Relaxed surfaces of V9Nb16Si6Cr12Sb2Cs (P-6m2)

Miller indices refer to the conventional cell with roughly a = 4.9 Å, c = 35.5 Å. A slab's termination, or an adsorbate's site, needn't be the most stable one. Unless it was free, the lattice is the bulk crystal's, which may come from another functional.

A (0001) slab with Cs beyond the crystal's formula (12 Cr, 2 Cs, 16 Nb, 2 Sb, 6 Si and 9 V atoms), relaxed in r2SCAN:
47
Lattice="4.8755 0 0 -2.4377 4.2223 0 0 0 52.4096" pbc="T T F"
Cs 0 2.815 8.386
Sb 0 0 11.322
Nb 2.438 1.407 11.512
Nb 0 2.815 12.352
V 1.243 0.718 13.897
V 3.633 0.718 13.897
V 2.438 2.787 13.897
Nb 0 2.815 15.493
Si 0 0 15.991
Nb 2.438 1.407 16.515
Cr 0 1.453 18.026
Cr -1.18 3.496 18.026
Cr 1.18 3.496 18.026
Nb 2.438 1.407 19.52
Si 0 0 20.046
Nb 0 2.815 20.568
Cr 1.258 0.726 22.065
Cr 3.618 0.726 22.065
Cr 2.438 2.77 22.065
Nb 0 2.815 23.566
Si 0 0 24.089
Nb 2.438 1.407 24.598
V 0 1.436 26.205
V -1.194 3.504 26.205
V 1.194 3.504 26.205
Nb 2.438 1.407 27.812
Si 0 0 28.321
Nb 0 2.815 28.844
Cr 1.258 0.726 30.345
Cr 3.618 0.726 30.345
Cr 2.438 2.77 30.345
Nb 0 2.815 31.842
Si 0 0 32.364
Nb 2.438 1.407 32.89
Cr 0 1.453 34.384
Cr -1.18 3.496 34.384
Cr 1.18 3.496 34.384
Nb 2.438 1.407 35.894
Si 0 0 36.419
Nb 0 2.815 36.916
V 1.243 0.718 38.513
V 3.633 0.718 38.513
V 2.438 2.787 38.513
Nb 0 2.815 40.057
Nb 2.438 1.407 40.898
Sb 0 0 41.087
Cs 0 2.815 44.024

A (0001) slab (24 Cr, 2 Cs, 32 Nb, 4 Sb, 12 Si and 18 V atoms), relaxed in r2SCAN:
92
Lattice="4.8755 0 0 0 8.4445 0 0 0 52.4096" pbc="T T F"
Cs 2.438 6.971 8.498
Sb 0 0.005 11.34
Sb 2.438 4.219 11.352
Nb 2.438 1.413 11.506
Nb 0 5.629 11.516
Nb 0 2.813 12.343
Nb 2.438 7.043 12.353
V 1.246 0.72 13.907
V 3.63 0.72 13.907
V 2.438 2.781 13.902
V 1.192 4.944 13.904
V 3.684 4.944 13.904
V 0 7.014 13.907
Nb 0 2.817 15.499
Nb 2.438 7.038 15.502
Si 0 0.002 15.999
Si 2.438 4.223 15.995
Nb 2.438 1.409 16.519
Nb 0 5.631 16.52
Cr 0 1.455 18.031
Cr 1.179 3.497 18.03
Cr 3.696 3.497 18.03
Cr 2.438 5.676 18.03
Cr 1.259 7.719 18.031
Cr 3.617 7.719 18.031
Nb 2.438 1.409 19.522
Nb 0 5.631 19.524
Si 0 0.001 20.05
Si 2.438 4.224 20.049
Nb 0 2.816 20.571
Nb 2.438 7.039 20.572
Cr 1.258 0.728 22.068
Cr 3.618 0.728 22.068
Cr 2.438 2.771 22.067
Cr 1.18 4.95 22.067
Cr 3.696 4.95 22.067
Cr 0 6.994 22.068
Nb 0 2.816 23.568
Nb 2.438 7.038 23.568
Si 0 0.001 24.09
Si 2.438 4.223 24.09
Nb 2.438 1.408 24.599
Nb 0 5.631 24.599
V 0 1.437 26.205
V 1.194 3.505 26.205
V 3.682 3.505 26.205
V 2.438 5.66 26.205
V 1.244 7.728 26.205
V 3.632 7.728 26.205
Nb 2.438 1.408 27.811
Nb 0 5.631 27.811
Si 0 0.001 28.32
Si 2.438 4.223 28.319
Nb 0 2.816 28.842
Nb 2.438 7.038 28.842
Cr 1.258 0.728 30.342
Cr 3.617 0.728 30.342
Cr 2.438 2.771 30.342
Cr 1.18 4.95 30.342
Cr 3.696 4.95 30.342
Cr 0 6.993 30.342
Nb 0 2.817 31.838
Nb 2.438 7.038 31.838
Si 0 0.001 32.36
Si 2.438 4.224 32.36
Nb 2.438 1.409 32.886
Nb 0 5.631 32.888
Cr 0 1.454 34.379
Cr 1.179 3.497 34.378
Cr 3.696 3.497 34.378
Cr 2.438 5.678 34.378
Cr 1.259 7.719 34.379
Cr 3.617 7.719 34.379
Nb 2.438 1.409 35.889
Nb 0 5.631 35.891
Si 0 0.001 36.415
Si 2.438 4.224 36.411
Nb 0 2.816 36.908
Nb 2.438 7.04 36.91
V 1.246 0.722 38.505
V 3.63 0.722 38.505
V 2.438 2.792 38.502
V 1.192 4.943 38.503
V 3.683 4.943 38.503
V 0 7.003 38.507
Nb 0 2.82 40.056
Nb 2.438 7.035 40.067
Nb 2.438 1.406 40.894
Nb 0 5.635 40.904
Sb 2.438 4.227 41.07
Sb 0 8.442 41.058
Cs 0 2.748 43.912

A (0001) slab with Cr12Cs3Nb14Sb2Si6V9 beyond the crystal's formula (48 Cr, 6 Cs, 62 Nb, 8 Sb, 24 Si and 36 V atoms), relaxed in r2SCAN:
184
Lattice="4.8755 0 0 0 8.4445 0 0 0 88.4393" pbc="T T F"
Cs 2.438 6.986 8.445
Cs 0 2.895 8.46
Sb 2.438 4.266 11.359
Sb 0 8.364 11.379
Nb 2.438 1.407 11.486
Nb 0 2.781 12.365
Nb 2.438 7.04 12.394
V 1.241 0.718 13.877
V 3.634 0.718 13.877
V 2.438 2.802 13.874
V 1.21 4.941 13.857
V 3.665 4.941 13.857
V 0 7 13.851
Nb 0 2.816 15.471
Nb 2.438 7.033 15.473
Si 2.438 4.229 15.984
Si 0 8.434 15.976
Nb 2.438 1.41 16.498
Nb 0 5.623 16.493
Cr 0 1.457 18.001
Cr 1.178 3.497 18.006
Cr 3.697 3.497 18.006
Cr 2.438 5.676 18.009
Cr 1.262 7.715 18.004
Cr 3.613 7.715 18.004
Nb 2.438 1.409 19.499
Nb 0 5.63 19.503
Si 0 0 20.022
Si 2.438 4.223 20.028
Nb 0 2.815 20.55
Nb 2.438 7.04 20.548
Cr 1.258 0.727 22.044
Cr 3.617 0.727 22.044
Cr 2.438 2.77 22.045
Cr 1.18 4.95 22.045
Cr 3.696 4.95 22.045
Cr 0 6.993 22.044
Nb 0 2.816 23.546
Nb 2.438 7.038 23.544
Si 0 0.001 24.068
Si 2.438 4.223 24.069
Nb 2.438 1.408 24.579
Nb 0 5.631 24.578
V 0 1.436 26.184
V 1.194 3.505 26.184
V 3.682 3.505 26.184
V 2.438 5.66 26.184
V 1.244 7.727 26.184
V 3.632 7.727 26.184
Nb 2.438 1.408 27.792
Nb 0 5.63 27.791
Si 0 0.001 28.3
Si 2.438 4.223 28.3
Nb 0 2.816 28.823
Nb 2.438 7.038 28.823
Cr 1.258 0.727 30.324
Cr 3.617 0.727 30.324
Cr 2.438 2.771 30.324
Cr 1.18 4.949 30.324
Cr 3.696 4.949 30.324
Cr 0 6.993 30.324
Nb 0 2.816 31.821
Nb 2.438 7.038 31.821
Si 0 0.001 32.344
Si 2.438 4.223 32.344
Nb 2.438 1.409 32.87
Nb 0 5.631 32.87
Cr 0 1.454 34.363
Cr 1.179 3.497 34.364
Cr 3.696 3.497 34.364
Cr 2.438 5.676 34.363
Cr 1.258 7.719 34.364
Cr 3.617 7.719 34.364
Nb 2.438 1.408 35.876
Nb 0 5.631 35.876
Si 0 0.001 36.4
Si 2.438 4.223 36.4
Nb 0 2.816 36.895
Nb 2.438 7.038 36.895
V 1.245 0.72 38.49
V 3.63 0.72 38.49
V 2.438 2.786 38.491
V 1.192 4.943 38.49
V 3.683 4.943 38.49
V 0 7.008 38.491
Nb 0 2.817 40.046
Nb 2.438 7.039 40.046
Nb 2.438 1.409 40.877
Nb 0 5.632 40.877
Sb 0 0.002 41.065
Sb 2.438 4.224 41.065
Cs 0 2.817 44.22
Cs 2.438 7.039 44.22
Sb 0 0.002 47.374
Sb 2.438 4.224 47.374
Nb 2.438 1.409 47.562
Nb 0 5.632 47.562
Nb 0 2.817 48.393
Nb 2.438 7.039 48.393
V 1.245 0.72 49.949
V 3.63 0.72 49.949
V 2.438 2.786 49.948
V 1.192 4.943 49.949
V 3.683 4.943 49.949
V 0 7.008 49.948
Nb 0 2.816 51.544
Nb 2.438 7.038 51.544
Si 0 0.001 52.039
Si 2.438 4.223 52.039
Nb 2.438 1.408 52.564
Nb 0 5.631 52.564
Cr 0 1.454 54.076
Cr 1.179 3.497 54.076
Cr 3.696 3.497 54.076
Cr 2.438 5.676 54.076
Cr 1.258 7.719 54.076
Cr 3.617 7.719 54.076
Nb 2.438 1.409 55.569
Nb 0 5.631 55.569
Si 0 0.001 56.096
Si 2.438 4.223 56.096
Nb 0 2.816 56.618
Nb 2.438 7.038 56.618
Cr 1.258 0.727 58.115
Cr 3.617 0.727 58.115
Cr 2.438 2.771 58.115
Cr 1.18 4.949 58.115
Cr 3.696 4.949 58.115
Cr 0 6.993 58.115
Nb 0 2.816 59.616
Nb 2.438 7.038 59.616
Si 0 0.001 60.139
Si 2.438 4.223 60.139
Nb 2.438 1.408 60.648
Nb 0 5.63 60.648
V 0 1.436 62.255
V 1.194 3.505 62.255
V 3.682 3.505 62.255
V 2.438 5.66 62.255
V 1.244 7.727 62.255
V 3.632 7.727 62.255
Nb 2.438 1.408 63.86
Nb 0 5.631 63.862
Si 0 0.001 64.371
Si 2.438 4.223 64.37
Nb 0 2.816 64.893
Nb 2.438 7.038 64.895
Cr 1.258 0.727 66.396
Cr 3.617 0.727 66.396
Cr 2.438 2.77 66.395
Cr 1.18 4.95 66.394
Cr 3.696 4.95 66.394
Cr 0 6.993 66.396
Nb 0 2.815 67.89
Nb 2.438 7.04 67.891
Si 0 0 68.417
Si 2.438 4.223 68.411
Nb 2.438 1.409 68.94
Nb 0 5.63 68.936
Cr 0 1.457 70.438
Cr 1.178 3.497 70.433
Cr 3.697 3.497 70.433
Cr 2.438 5.676 70.431
Cr 1.262 7.715 70.436
Cr 3.613 7.715 70.436
Nb 2.438 1.41 71.941
Nb 0 5.623 71.946
Si 2.438 4.229 72.455
Si 0 8.434 72.463
Nb 0 2.816 72.968
Nb 2.438 7.033 72.966
V 1.241 0.718 74.562
V 3.634 0.718 74.562
V 2.438 2.802 74.565
V 1.21 4.941 74.582
V 3.665 4.941 74.582
V 0 7 74.589
Nb 2.438 7.04 76.045
Nb 0 2.781 76.074
Nb 2.438 1.407 76.953
Sb 2.438 4.266 77.08
Sb 0 8.364 77.06
Cs 0 2.895 79.979
Cs 2.438 6.986 79.994
